Relaxed structures: amorphous As24Sb23Ge11.5S41.5

A learned potential made each cell by melting and quenching, and set its density. DFT then relaxed only the atoms.

A cell of the glass (As19Ge9S33Sb19), relaxed in r2SCAN-D3:
80
Lattice="13.0483 0 0 0 13.0483 0 0 0 13.0483" pbc="T T T"
S 6.933 10.546 0.146
As 12.699 2.761 0.227
Ge 12.66 9.546 0.37
S 5.311 7.211 0.601
S 9.495 7.887 0.581
As 3.333 3.477 0.708
S 0.388 11.607 0.789
As 6.526 1.339 1.002
Sb 6.81 3.945 1.613
As 1.587 2.066 1.765
Sb 10.619 2.922 1.785
S 2.041 6.317 2.005
As 3.003 0.105 2.057
Sb 7.733 8.931 2.074
S 3.655 9.757 2.059
Sb 10.116 0.109 2.219
Ge 3.856 7.519 2.309
S 12.694 8.798 2.46
Sb 11.521 5.655 2.795
As 4.437 3.615 2.882
As 5.076 1.217 2.997
Sb 0.959 10.854 3.048
S 9.588 10.11 3.097
As 8.995 6.323 3.597
Sb 8.403 3.714 4.03
S 6.396 11.148 4.013
As 12.086 12.711 3.994
S 8.638 0.538 4.077
S 5.037 7.066 4.135
Sb 1.478 3.037 4.351
Ge 8.658 11.309 4.793
As 12.078 1.996 4.939
S 12.464 5.299 5.018
S 1.85 8.398 5.259
S 2.766 1.248 5.532
S 6.575 4.174 5.586
S 9.166 6.987 5.701
As 11.075 11.353 5.743
Ge 3.611 7.132 5.894
Sb 12.76 7.541 6.125
As 1.246 12.79 6.236
S 2.966 5.03 6.333
Sb 5.79 11.06 6.369
S 6.434 0.39 6.838
S 8.044 10.275 6.774
As 12.745 1.368 7.23
Sb 7.853 5.448 7.219
As 10.635 0.108 7.353
S 9.612 3.721 7.381
S 5.103 7.781 7.477
Sb 2.762 11.799 8.275
As 1.914 5.081 8.358
As 1.615 7.523 8.624
S 11.156 9.66 8.723
S 3.616 0.939 8.925
Sb 6.113 0.475 9.236
Sb 10.909 4.514 9.302
S 9.658 6.681 9.585
S 3.798 4.92 9.653
Sb 4.228 7.331 9.741
Sb 11.07 11.923 9.727
S 5.622 11.143 9.758
S 1.133 11.849 10.123
S 7.134 4.267 10.286
S 8.688 12.319 10.335
Ge 11.138 8.215 10.432
Ge 7.689 10.272 10.447
Ge 0.347 7.271 10.712
Sb 1.612 1.029 11.029
Sb 9.088 3.132 11.183
Ge 7.8 6.258 11.355
S 0.365 5.354 11.833
S 12.26 0.986 12.019
S 1.267 8.84 12.042
As 4.805 1.934 12.409
As 10.376 9.528 12.409
S 9.376 5.071 12.634
Ge 2.545 5.89 12.733
As 3.515 12.927 12.698
Sb 4.712 9.559 12.832

A cell of the glass (As20Ge9S34Sb18), relaxed in r2SCAN-D3:
81
Lattice="13.0905 0 0 0 13.0905 0 0 0 13.0905" pbc="T T T"
S 12.584 1.539 0.115
S 7.293 8.836 0.209
S 2.981 1.44 0.321
As 1.474 8.285 0.731
As 3.813 8.958 0.922
S 11.654 10.658 0.884
Sb 6.385 5.775 1.226
As 8.202 11.714 1.308
S 9.129 2.074 1.496
S 8.743 5.881 1.856
As 7.292 0.901 1.989
Sb 0.661 0.709 2.084
Sb 0.304 6.303 2.082
As 8.344 9.372 2.116
S 5.62 3.604 2.23
As 2.17 4.412 2.618
As 3.053 10.668 2.582
S 5.139 11.521 2.945
As 11.71 3.801 2.985
Sb 4.512 7.662 3.172
S 11.604 13.068 3.195
Ge 10.367 1.796 3.361
Ge 6.276 9.639 3.519
As 0.708 2.793 3.773
Ge 5.052 3.959 4.336
S 2.873 9.221 4.308
S 11.611 8.752 4.369
S 3.11 5.076 4.619
Sb 0.079 6.903 4.892
S 8.92 1.545 5.02
S 4.669 1.874 5.02
As 11.107 5.078 5.031
S 6.852 4.971 5.143
S 9.452 11.159 5.439
Sb 0.407 11.553 5.565
S 8.397 7.897 5.769
Sb 6.675 9.638 6.178
S 2.615 12.43 6.195
S 12.008 3.501 6.342
Sb 10.449 9.155 6.486
S 5.01 7.787 6.626
Sb 9.832 0.1 6.836
S 12.285 0.203 6.845
As 4.624 2.547 7.173
Sb 6.686 6.122 7.322
S 0.661 9.888 7.462
Sb 3.054 10.461 7.706
As 5.578 0.504 8.116
As 2.373 1.935 8.058
S 8.074 3.499 8.229
Ge 12.262 4.461 8.325
S 1.126 5.61 8.367
S 10.714 6.027 8.595
S 10.515 11.278 9.23
Ge 2.413 4.073 9.343
As 4.701 5.148 9.382
S 12.108 2.676 9.637
As 3.702 0.699 9.778
Sb 7.327 1.746 9.784
Ge 9.355 4.65 9.792
Sb 12.866 11.769 9.753
S 2.88 11.7 9.904
As 3.165 8.45 10.469
S 7.161 11.225 10.511
S 4.602 6.835 10.933
S 12.976 9.203 10.872
As 5.454 3.399 10.952
As 7.984 6.3 10.993
Sb 9.241 10.011 11.042
Ge 10.496 3.04 11.333
S 1.653 3.925 11.479
As 1.248 7.382 11.487
Ge 1.3 1.489 11.726
As 7.304 4.325 12.26
S 11.472 4.894 12.4
Sb 0.498 10.922 12.544
Sb 10.196 12.166 12.722
Sb 9.936 6.695 12.85
Sb 6.139 11.362 12.779
S 6.46 0.921 13.015
Ge 3.582 3.602 13

A cell of the glass (As19Ge9S33Sb19), relaxed in r2SCAN-D3:
80
Lattice="13.0483 0 0 0 13.0483 0 0 0 13.0483" pbc="T T T"
S 5.4 12.536 0.085
S 11.603 2.179 0.196
Sb 9.129 2.914 0.301
S 5.878 4.508 0.31
S 12.716 9.446 0.575
S 11.935 5.769 0.839
S 2.826 6.073 1.031
As 10.549 9.112 1.128
As 7.671 7.931 1.326
S 2.083 12.178 1.437
S 8.379 1.061 1.664
Sb 12.398 3.653 2.022
As 4.792 5.527 1.994
S 5.577 7.7 2.074
S 8.588 6.099 2.221
Ge 10.714 6.946 2.271
S 11.439 12.522 2.307
Ge 3.316 0.897 2.72
Ge 0.451 12.471 3.021
S 10.213 3.372 3.083
Sb 3.062 10.449 3.08
S 8.273 11.222 3.417
Sb 10.64 10.476 3.496
S 1.203 1.306 3.856
S 4.281 12.243 4.115
S 0.86 10.668 4.309
S 11.452 6.989 4.392
S 7.133 1.349 4.635
Sb 2.819 4.867 4.964
As 3.032 7.576 5.233
Ge 8.162 12.513 5.288
Sb 9.628 5.551 5.441
Sb 10.735 2.983 5.519
Sb 6.075 9.679 5.504
S 8.148 8.268 5.615
S 10.381 12.802 5.682
Ge 7.892 3.004 6.027
Sb 6.267 5.86 6.148
S 0.706 5.007 6.205
S 4.406 4.275 6.776
Sb 10.126 9.269 6.803
Sb 1.409 12.492 6.91
As 4.702 7.929 6.982
S 3.103 10.713 7.143
Sb 1.317 7.185 7.245
As 6.951 11.581 7.204
Sb 5.421 0.843 7.288
Ge 11.057 12.712 7.847
S 12.351 1.509 7.92
S 12.639 11.087 7.884
S 7.458 1.983 8.053
As 9.64 5.393 8.164
As 11.22 7.237 8.266
As 7.407 6.471 8.547
As 2.091 3.642 8.948
As 3.044 5.956 8.954
Sb 8.672 9.776 9.223
As 9.342 12.358 9.54
As 2.364 12.969 9.497
Sb 2.796 10.293 9.589
S 6.491 4.901 9.926
S 5.261 10.357 9.863
As 4.605 0.752 9.951
Sb 11.98 1.911 10.403
As 3.852 3.016 10.572
S 1.929 6.948 10.733
Sb 10.543 8.121 10.712
As 0.54 4.021 10.838
Sb 12.42 10.184 11.28
As 0.973 0.418 11.424
S 7.958 1.722 11.469
As 10.61 12.189 11.648
Ge 5.839 6.07 11.736
S 7.546 7.464 12.103
As 2.028 2.532 12.215
Ge 3.554 7.18 12.234
Sb 5.684 10.196 12.28
S 8.667 11.207 12.47
S 3.348 9.41 12.722
Ge 7.548 0.087 12.918

A cell of the glass (As20Ge10S34Sb18), relaxed in r2SCAN-D3:
82
Lattice="13.14 0 0 0 13.14 0 0 0 13.14" pbc="T T T"
As 3.686 10.879 0.023
S 4.069 7.358 0.211
As 10.465 0.433 0.302
S 7.48 6.156 0.312
Ge 1.676 12.046 0.493
S 8.17 0.306 0.567
S 13.124 10.552 0.88
Sb 6.747 3.899 1.014
S 3.334 1.764 1.481
S 12.851 2.535 1.493
Ge 12.86 4.723 1.549
Ge 5.714 6.858 1.542
Sb 2.006 7.61 1.669
S 1.854 5.149 1.786
S 9.743 10.748 1.808
As 7.804 11.89 2.122
Ge 10.968 1.634 2.395
As 1.836 0.429 2.476
Sb 9.139 8.399 2.487
S 6.006 8.867 2.529
S 5.48 5.118 2.866
Sb 11.973 7.739 2.921
S 11.502 5.341 3.178
As 3.35 11.907 3.527
S 12.162 0.174 3.722
Sb 8.975 2.28 4.034
Sb 1.298 10.33 4.234
S 8.516 12.995 4.169
As 2.692 8.051 4.376
Sb 10.715 11.664 4.694
S 8.73 8.896 4.845
Sb 6.225 8.396 4.909
S 9.053 5.215 5.098
S 2.996 3.235 5.511
As 12.047 8.067 5.538
S 5.647 10.717 5.486
As 1.565 1.477 5.699
As 1.042 6.774 5.744
As 3.282 12.841 5.955
Ge 10.581 6.251 6.486
S 5.499 5.183 6.584
Sb 5.039 2.751 6.819
As 1.622 11.198 6.799
Ge 7.699 5.142 6.898
S 11.016 12.206 7.064
As 3.218 9.396 7.304
Sb 7.234 10.955 7.377
Sb 11.284 1.491 7.606
As 8.627 7.17 7.796
As 0.831 1.5 8.129
S 8.09 3.319 8.137
As 1.655 7.674 8.066
Sb 1.197 4.169 8.19
As 11.664 4.839 8.2
Sb 12.59 9.152 8.406
S 6.295 12.725 8.683
S 5.951 9.119 8.797
S 4.113 2.77 9.138
As 4.124 12.4 9.298
S 9.255 10.003 9.522
As 11.587 6.844 9.579
As 3.96 9.94 9.618
S 10.511 0.684 9.832
Ge 7.524 4.378 10.071
As 8.84 6.529 10.166
Sb 4.879 4.805 10.34
S 13.1 10.712 10.304
Ge 7.638 8.695 10.4
S 1.12 4.228 10.708
Ge 0.029 6.076 11.23
Sb 10.647 2.418 11.54
S 8.169 2.933 11.661
S 1.359 7.817 11.764
Sb 9.64 10.712 11.894
Sb 4.824 12.863 11.956
S 0.808 0.272 12.095
Ge 12.947 9.445 12.106
Sb 2.798 1.721 12.151
S 10.885 8.604 12.371
S 7.429 9.656 12.404
S 4.745 3.879 12.598
S 11.785 5.642 12.952

A cell of the glass (As19Ge9S33Sb19), relaxed in r2SCAN-D3:
80
Lattice="13.0483 0 0 0 13.0483 0 0 0 13.0483" pbc="T T T"
S 8.362 9.95 0.079
As 12.021 0.585 0.242
S 5.293 3.773 0.415
Sb 11.865 4.708 0.419
S 8.609 2.856 0.697
Sb 3.07 4.659 1.061
Sb 12.026 11.122 1.205
Ge 3.335 12.177 1.365
Sb 6.502 5.43 1.754
S 5.407 12.85 1.831
S 1.968 0.837 1.892
Sb 10.765 2.367 1.876
S 10.704 6.439 1.933
As 4.259 6.944 1.955
S 2.78 10.215 2.132
Sb 9.785 10.303 2.93
S 8.857 12.569 3.244
S 0.159 4.405 3.547
Ge 7.145 2.292 3.661
Ge 11.992 6.343 3.707
S 0.68 7.715 3.734
Ge 12.949 11.35 3.758
Ge 1.889 0.794 4.125
S 5.627 4.183 4.132
Ge 2.161 5.977 4.276
S 6.387 10.219 4.342
As 2.182 10.404 4.422
S 12.833 0.388 4.672
S 8.938 3.468 4.737
Sb 7.668 5.508 4.737
S 11.382 10.242 4.865
Ge 7.472 12.085 4.931
S 2.508 2.755 4.974
S 3.26 12.324 4.951
S 6.425 0.899 5.549
S 10.751 6.39 5.535
S 4.409 7.515 5.554
As 0.477 3.525 5.704
S 1.337 5.393 6.549
Sb 5.505 9.517 6.548
S 8.581 11.544 6.793
Sb 12.411 7.427 7.105
S 1.56 9.801 7.073
As 7.206 5.791 7.357
Sb 4.546 5.909 7.424
As 7.696 8.165 7.439
Sb 8.797 0.814 7.576
Sb 3.907 1.963 8.015
Sb 12.937 11.151 7.992
S 10.85 9.364 8.063
S 1.559 1.315 8.275
S 11.659 5.843 8.793
As 5.012 12.853 9.131
S 10.757 0.127 9.162
As 4.423 7.878 9.318
As 7.244 0.67 9.772
As 6.912 8.195 9.759
S 3.964 3.461 9.948
As 10.015 8.627 10.025
As 7.618 11.264 9.976
Sb 1.293 8.492 10.216
S 9.206 4.212 10.271
Sb 7.01 5.498 10.318
S 0.358 10.745 10.401
Sb 0.919 1.081 10.687
S 12.316 2.95 10.896
Sb 11.93 7.045 10.897
Sb 10.368 1.415 11.236
As 4.499 6.572 11.405
Sb 9.892 10.937 11.399
Ge 4.438 0.311 11.461
As 3.107 2.355 11.683
As 2.215 5.738 11.798
As 6.482 10.775 12.144
S 2.974 11.832 12.246
Ge 9.386 4.548 12.473
S 7.925 6.276 12.612
As 1.703 7.962 12.833
As 6.455 0.101 12.907
As 4.154 8.405 13.004

A cell of the glass (As19Ge9S34Sb19), relaxed in r2SCAN-D3:
81
Lattice="13.102 0 0 0 13.102 0 0 0 13.102" pbc="T T T"
S 11.717 7.891 0.196
S 2.165 8.952 0.364
Sb 13.021 9.949 0.533
Sb 11.196 13.027 0.732
Sb 0.006 6.566 1.789
S 8.396 2.537 1.918
S 7.884 7.823 1.928
Sb 3.168 0.55 2.665
Sb 11.302 4.491 2.69
Sb 4.331 7.476 2.735
S 8.65 11.61 2.902
S 11.239 1.076 2.956
S 1.65 2.465 3.037
S 1.187 12.164 3.01
Sb 6.924 1.084 3.205
As 9.784 7.86 3.215
S 5.234 2.977 3.475
S 12.867 8.337 3.534
Ge 0.216 0.916 3.748
S 2.571 6.035 3.735
S 3.378 9.316 4.099
As 9.367 5.603 4.155
S 6.095 6.799 4.289
Sb 6.999 10.257 4.272
As 10.268 11.241 4.446
Ge 1.698 7.923 4.57
S 12.874 4.528 4.664
S 3.717 0.196 5.095
As 8.389 2.001 5.258
As 9.156 9.136 5.274
Ge 4.63 2.186 5.459
S 12.96 0.84 5.962
Sb 11.268 5.718 6.084
S 6.941 11.815 6.176
Sb 9.173 12.767 6.404
Sb 5.015 6.735 6.465
As 3.061 3.734 6.561
S 1.189 7.566 6.702
S 2.325 11.041 6.821
As 6.551 1.748 6.888
S 5.553 9.071 7.03
Ge 1.28 2.054 7.258
S 7.155 5.833 7.311
As 10.936 3.373 7.448
As 11.504 11.072 8.025
Ge 6.447 3.855 8.081
Sb 1.018 9.601 8.147
S 13.026 3.556 8.335
Sb 3.756 12.404 8.398
S 4.195 3.881 8.582
S 1.892 0.836 9.038
Sb 7.063 8.992 8.981
S 11.595 13.076 9.078
As 9.912 4.744 9.225
As 8.079 3.113 9.783
As 3.502 8.514 9.769
Sb 12.92 6.723 10.05
S 10.835 7.998 9.955
Ge 9.414 13.011 10.062
Ge 11.277 10.172 10.23
S 6.206 10.916 10.226
As 5.561 7.19 10.319
Sb 5.329 1.457 10.533
As 3.971 10.809 10.629
As 1.879 4.144 11.23
As 11.342 4.806 11.248
S 0.115 10.666 11.263
S 9.614 11.034 11.376
Ge 1.981 7.689 11.583
Sb 0.016 1.03 11.855
As 7.393 4.225 11.861
S 10.002 1.427 12.119
S 2.881 5.784 12.437
S 6.092 7.704 12.444
Sb 3.626 2.53 12.528
S 6.426 0.475 12.615
As 13.037 3.619 12.682
Sb 8.584 7.894 12.667
S 2.231 0.477 12.795
Ge 7.904 2.081 12.919
As 9.462 5.266 12.855
